Relaxed structures from a DFT study of the gas-phase oxidative addition Ir(EtCp) + CH3OH → IrH(CH3O)(EtCp)

They can include metastable forms and fragments. Learned potentials proposed many of the starting structures.

A free molecule (8 C, 13 H, 1 Ir and 1 O atoms, singlet), relaxed in ωB97X-D3(BJ):
23
pbc="F F F"
Ir 0.758 0.163 0.875
C -1.992 -0.011 -1.732
H -2.967 -0.423 -2.033
H -1.715 0.756 -2.471
H -2.103 0.48 -0.752
C -0.941 -1.117 -1.653
H -0.805 -1.596 -2.639
H -1.28 -1.912 -0.971
C 0.401 -0.639 -1.174
C 1.336 -1.442 -0.383
H 1.193 -2.49 -0.122
C 2.495 -0.657 -0.106
H 3.38 -0.975 0.442
C 2.22 0.661 -0.585
H 2.884 1.52 -0.491
C 0.959 0.643 -1.312
H 0.498 1.501 -1.798
C -1.114 1.134 2.955
H -1.995 1.793 3.058
H -0.282 1.573 3.531
H -1.362 0.156 3.404
O -0.807 1.008 1.58
H 1.237 -0.128 2.379

The reactants' complex (8 C, 13 H, 1 Ir and 1 O atoms, triplet), relaxed in ωB97X-D3(BJ):
23
pbc="F F F"
Ir 0.536 0.038 -1.377
C 0.122 -1.148 2.159
H -0.905 -0.756 2.241
H 0.152 -1.844 1.305
H 0.335 -1.715 3.079
C 1.133 -0.02 1.954
H 2.149 -0.443 1.892
H 1.129 0.644 2.838
C 0.886 0.805 0.72
C 1.884 1.247 -0.22
H 2.954 1.055 -0.143
C 1.238 2.065 -1.217
H 1.733 2.598 -2.027
C -0.158 2.139 -0.884
H -0.918 2.705 -1.422
C -0.365 1.353 0.29
H -1.326 1.198 0.783
C -2.046 -1.638 -1.404
H -1.957 -1.616 -0.312
H -2.585 -0.741 -1.743
H -2.572 -2.554 -1.72
O -0.703 -1.646 -1.916
H -0.717 -1.724 -2.877
